Relaxed structures from a DFT study of the coincidence interface of Mo(110) with N-terminated WC-type TaN(0001)

They can include metastable forms and reference structures, such as a clean host or a free molecule. Learned potentials proposed many of the starting structures, and made any amorphous part.

A slab (Mo89N56Ta42), relaxed in r2SCAN with the first 43 atoms held:
187
Lattice="0 7.7175 0 -13.6428 0 0 0 0 33.5044" pbc="T T F"
Ta -7.311 0.34 15.113
Ta -13.246 1.516 15.128
Ta -2.503 2.002 15.091
Ta -5.38 2.526 15.086
Ta -8.296 3.111 15.145
Ta -0.578 4.255 15.109
Ta -3.467 4.739 15.088
Ta -6.343 5.292 15.109
Ta -1.54 6.986 15.096
Ta -4.42 7.487 15.081
Ta -10.272 0.92 15.186
Ta -11.268 3.704 15.203
Ta -9.288 5.873 15.171
Ta -12.262 6.476 15.162
N -6.949 1.995 16.383
N -7.91 4.77 16.406
N -5.987 6.945 16.4
N -8.869 7.51 16.399
N -12.034 0.483 16.524
N -1.248 0.929 16.512
N -4.089 1.382 16.483
N -9.873 2.564 16.467
N -13.005 3.225 16.516
N -2.207 3.645 16.501
N -5.044 4.138 16.467
N -0.304 5.942 16.508
N -3.147 6.372 16.492
N -10.993 5.406 16.583
Mo -2.553 1.938 17.944
Mo -3.5 4.633 17.939
Mo -1.613 6.983 17.948
Mo -4.436 7.294 17.937
Mo -13.432 1.659 17.986
Mo -5.4 2.187 17.957
Mo -0.736 4.326 17.96
Mo -9.119 4.539 18.046
Mo -12.505 6.724 18.029
Mo -10.798 1.793 18.124
Mo -8.129 2.029 18.105
Mo -6.351 4.676 18.063
Mo -9.86 7.12 18.109
Mo -7.203 7.239 18.092
Mo -11.783 4.179 18.171
Mo -7.377 0.349 6.564
Mo -10.284 0.903 6.577
Mo -13.198 1.459 6.57
Mo -2.491 2.007 6.554
Mo -5.426 2.556 6.554
Mo -8.348 3.105 6.57
Mo -11.255 3.66 6.579
Mo -0.536 4.215 6.565
Mo -3.472 4.763 6.552
Mo -6.408 5.312 6.559
Mo -9.322 5.863 6.575
Mo -12.228 6.422 6.576
Mo -1.511 6.973 6.558
Mo -4.445 7.517 6.552
N -11.9 0.364 7.935
N -1.177 0.916 7.915
N -4.108 1.465 7.905
N -7.038 2.014 7.918
N -9.958 2.568 7.937
N -12.872 3.122 7.928
N -2.153 3.673 7.909
N -5.086 4.22 7.907
N -8.013 4.771 7.926
N -10.929 5.324 7.937
N -0.202 5.877 7.922
N -3.13 6.427 7.906
N -6.063 6.976 7.911
N -8.986 7.527 7.932
Ta -2.486 2.01 9.334
Ta -5.415 2.558 9.336
Ta -0.536 4.217 9.349
Ta -3.463 4.764 9.332
Ta -6.391 5.314 9.343
Ta -1.511 6.972 9.34
Ta -4.44 7.519 9.332
Ta -7.365 0.353 9.35
Ta -10.285 0.908 9.371
Ta -13.204 1.461 9.357
Ta -8.339 3.11 9.36
Ta -11.257 3.666 9.371
Ta -9.313 5.868 9.367
Ta -12.23 6.422 9.366
N -11.906 0.362 10.803
N -1.184 0.911 10.775
N -4.111 1.455 10.763
N -7.039 2.007 10.781
N -9.962 2.565 10.808
N -12.877 3.12 10.797
N -2.159 3.665 10.768
N -5.087 4.21 10.766
N -8.014 4.765 10.792
N -10.934 5.322 10.808
N -0.209 5.875 10.785
N -3.135 6.418 10.764
N -6.063 6.966 10.772
N -8.99 7.522 10.8
Ta -7.362 0.349 12.237
Ta -13.205 1.471 12.248
Ta -2.486 2.009 12.215
Ta -5.411 2.551 12.216
Ta -0.536 4.224 12.235
Ta -3.461 4.76 12.212
Ta -6.387 5.308 12.228
Ta -1.511 6.975 12.223
Ta -4.435 7.513 12.21
Ta -10.286 0.913 12.274
Ta -8.337 3.109 12.254
Ta -11.258 3.673 12.279
Ta -9.312 5.869 12.268
Ta -12.231 6.431 12.265
N -4.101 1.441 13.63
N -7.025 2.001 13.648
N -2.164 3.662 13.643
N -5.075 4.197 13.637
N -3.133 6.407 13.633
N -6.046 6.953 13.637
N -11.915 0.382 13.698
N -1.191 0.919 13.653
N -9.961 2.569 13.707
N -12.887 3.143 13.687
N -8.003 4.763 13.669
N -10.941 5.333 13.718
N -0.218 5.892 13.668
N -8.984 7.521 13.683
Mo -0.853 0.587 20.218
Mo -6.306 0.716 20.21
Mo -3.577 0.695 20.184
Mo -1.768 3.203 20.209
Mo -7.244 3.283 20.206
Mo -4.482 3.286 20.192
Mo -8.168 5.828 20.238
Mo -2.667 5.81 20.191
Mo -5.398 5.862 20.188
Mo -11.806 0.548 20.309
Mo -9.066 0.657 20.314
Mo -12.713 3.113 20.333
Mo -9.977 3.193 20.338
Mo -13.594 5.703 20.256
Mo -10.884 5.725 20.318
Mo -3.601 4.546 22.448
Mo -13.612 1.929 22.498
Mo -10.866 1.92 22.538
Mo -8.13 1.951 22.509
Mo -5.414 1.987 22.456
Mo -2.691 1.958 22.456
Mo -11.791 4.493 22.534
Mo -9.04 4.508 22.513
Mo -0.881 4.516 22.485
Mo -6.32 4.554 22.468
Mo -12.698 7.068 22.507
Mo -9.951 7.073 22.523
Mo -7.222 7.109 22.483
Mo -4.505 7.126 22.454
Mo -1.785 7.092 22.465
Mo -11.786 0.647 24.748
Mo -9.043 0.652 24.75
Mo -6.317 0.663 24.723
Mo -3.602 0.664 24.697
Mo -0.881 0.654 24.719
Mo -12.699 3.221 24.743
Mo -7.225 3.233 24.734
Mo -4.508 3.239 24.698
Mo -1.791 3.231 24.707
Mo -13.613 5.796 24.732
Mo -8.135 5.802 24.743
Mo -5.414 5.81 24.705
Mo -2.698 5.808 24.704
Mo -9.961 3.223 24.756
Mo -10.873 5.795 24.751
Mo -5.402 1.944 26.84
Mo -2.688 1.953 26.837
Mo -6.309 4.514 26.849
Mo -3.592 4.525 26.835
Mo -0.875 4.527 26.849
Mo -4.497 7.095 26.842
Mo -1.786 7.1 26.841
Mo -10.872 1.944 26.868
Mo -8.134 1.944 26.861
Mo -13.611 1.95 26.855
Mo -11.789 4.52 26.87
Mo -9.042 4.516 26.865
Mo -12.701 7.093 26.862
Mo -9.96 7.087 26.871
Mo -7.22 7.086 26.852

A slab (Mo90N56Ta42), relaxed in r2SCAN with the first 43 atoms held:
188
Lattice="0 7.7175 0 -13.6428 0 0 0 0 34.2759" pbc="T T F"
Ta -7.311 0.34 13.713
Ta -13.246 1.516 13.727
Ta -2.503 2.002 13.691
Ta -5.38 2.526 13.686
Ta -8.296 3.111 13.745
Ta -0.578 4.255 13.709
Ta -3.467 4.739 13.688
Ta -6.343 5.292 13.709
Ta -1.54 6.986 13.696
Ta -4.42 7.487 13.681
Ta -10.272 0.92 13.786
Ta -11.268 3.704 13.803
Ta -9.288 5.873 13.771
Ta -12.262 6.476 13.762
N -6.949 1.995 14.983
N -7.91 4.77 15.006
N -5.987 6.945 15
N -8.869 7.51 14.999
N -12.034 0.483 15.123
N -1.248 0.929 15.112
N -4.089 1.382 15.082
N -9.873 2.564 15.067
N -13.005 3.225 15.116
N -2.207 3.645 15.1
N -5.044 4.138 15.067
N -0.304 5.942 15.107
N -3.147 6.372 15.092
N -10.993 5.406 15.182
Mo -2.553 1.938 16.544
Mo -3.5 4.633 16.539
Mo -1.613 6.983 16.548
Mo -4.436 7.294 16.537
Mo -13.432 1.659 16.586
Mo -5.4 2.187 16.557
Mo -0.736 4.326 16.56
Mo -9.119 4.539 16.646
Mo -12.505 6.724 16.629
Mo -10.798 1.793 16.724
Mo -8.129 2.029 16.705
Mo -6.351 4.676 16.662
Mo -9.86 7.12 16.709
Mo -7.203 7.239 16.691
Mo -11.783 4.179 16.771
N -1.133 0.945 6.833
N -4.059 1.499 6.815
N -6.989 2.048 6.842
N -2.107 3.703 6.823
N -5.036 4.255 6.82
N -0.159 5.903 6.847
N -3.083 6.46 6.816
N -6.013 7.01 6.829
N -11.856 0.385 6.872
N -9.91 2.591 6.879
N -12.828 3.144 6.862
N -7.964 4.802 6.858
N -10.883 5.345 6.88
N -8.938 7.555 6.87
Ta -2.457 2.035 7.845
Ta -5.387 2.586 7.845
Ta -3.433 4.792 7.84
Ta -4.41 7.548 7.839
Ta -7.341 0.377 7.872
Ta -10.268 0.921 7.912
Ta -13.18 1.475 7.886
Ta -8.318 3.131 7.89
Ta -11.239 3.677 7.914
Ta -0.509 4.235 7.871
Ta -6.364 5.341 7.858
Ta -9.293 5.885 7.904
Ta -12.209 6.434 7.902
Ta -1.482 6.994 7.856
N -1.173 0.915 9.439
N -4.109 1.458 9.419
N -7.048 2.01 9.447
N -2.151 3.668 9.428
N -5.09 4.213 9.425
N -3.129 6.421 9.421
N -6.07 6.968 9.434
N -11.899 0.367 9.48
N -9.967 2.568 9.488
N -12.867 3.125 9.47
N -8.024 4.768 9.465
N -10.933 5.325 9.489
N -0.197 5.879 9.454
N -8.997 7.526 9.477
Ta -7.361 0.352 10.836
Ta -2.483 2.011 10.809
Ta -5.409 2.554 10.809
Ta -0.533 4.226 10.834
Ta -3.458 4.762 10.805
Ta -6.385 5.311 10.825
Ta -1.508 6.977 10.819
Ta -4.433 7.515 10.802
Ta -10.284 0.915 10.881
Ta -13.203 1.473 10.85
Ta -8.336 3.112 10.857
Ta -11.256 3.675 10.887
Ta -9.31 5.872 10.873
Ta -12.229 6.434 10.87
N -4.101 1.441 12.244
N -3.132 6.407 12.248
N -11.914 0.385 12.321
N -1.191 0.919 12.27
N -7.022 2.002 12.266
N -9.959 2.572 12.331
N -12.885 3.146 12.309
N -2.164 3.663 12.259
N -5.073 4.196 12.252
N -8.001 4.765 12.289
N -10.94 5.336 12.342
N -0.218 5.893 12.288
N -6.044 6.954 12.254
N -8.982 7.523 12.305
Mo -0.851 0.589 18.821
Mo -6.306 0.713 18.814
Mo -3.577 0.693 18.79
Mo -1.767 3.203 18.813
Mo -7.243 3.282 18.81
Mo -4.483 3.283 18.799
Mo -8.168 5.829 18.84
Mo -2.666 5.81 18.797
Mo -5.399 5.859 18.793
Mo -11.807 0.556 18.914
Mo -9.064 0.662 18.918
Mo -12.714 3.118 18.936
Mo -9.976 3.196 18.941
Mo -13.593 5.709 18.86
Mo -10.883 5.731 18.924
Mo -3.603 4.544 21.048
Mo -13.615 1.93 21.099
Mo -10.868 1.923 21.137
Mo -8.13 1.952 21.109
Mo -5.415 1.987 21.057
Mo -2.694 1.955 21.058
Mo -11.792 4.497 21.134
Mo -9.039 4.509 21.113
Mo -0.885 4.514 21.086
Mo -6.32 4.555 21.069
Mo -12.701 7.069 21.108
Mo -9.953 7.074 21.122
Mo -7.222 7.109 21.084
Mo -4.506 7.124 21.056
Mo -1.789 7.09 21.067
Mo -11.79 0.65 23.335
Mo -9.046 0.653 23.339
Mo -6.324 0.661 23.317
Mo -3.608 0.663 23.294
Mo -0.884 0.654 23.312
Mo -12.703 3.224 23.33
Mo -9.961 3.226 23.343
Mo -7.232 3.232 23.328
Mo -4.515 3.237 23.295
Mo -1.796 3.231 23.303
Mo -13.617 5.798 23.322
Mo -10.875 5.797 23.339
Mo -8.14 5.803 23.335
Mo -5.421 5.807 23.302
Mo -2.702 5.807 23.3
Mo -3.602 4.521 25.55
Mo -13.612 1.946 25.564
Mo -10.876 1.942 25.576
Mo -8.14 1.943 25.573
Mo -5.414 1.945 25.556
Mo -2.695 1.949 25.55
Mo -11.788 4.515 25.574
Mo -9.052 4.516 25.576
Mo -6.321 4.516 25.562
Mo -0.878 4.521 25.559
Mo -12.701 7.089 25.569
Mo -9.965 7.088 25.579
Mo -7.23 7.087 25.566
Mo -4.508 7.092 25.553
Mo -1.788 7.093 25.553
Mo -9.056 0.65 27.693
Mo -11.793 0.657 27.691
Mo -6.323 0.656 27.688
Mo -3.602 0.659 27.679
Mo -0.88 0.663 27.683
Mo -12.702 3.232 27.689
Mo -9.968 3.224 27.694
Mo -7.232 3.225 27.689
Mo -4.508 3.23 27.683
Mo -1.789 3.233 27.681
Mo -13.612 5.806 27.685
Mo -10.879 5.799 27.691
Mo -8.145 5.795 27.692
Mo -5.415 5.802 27.684
Mo -2.695 5.805 27.68
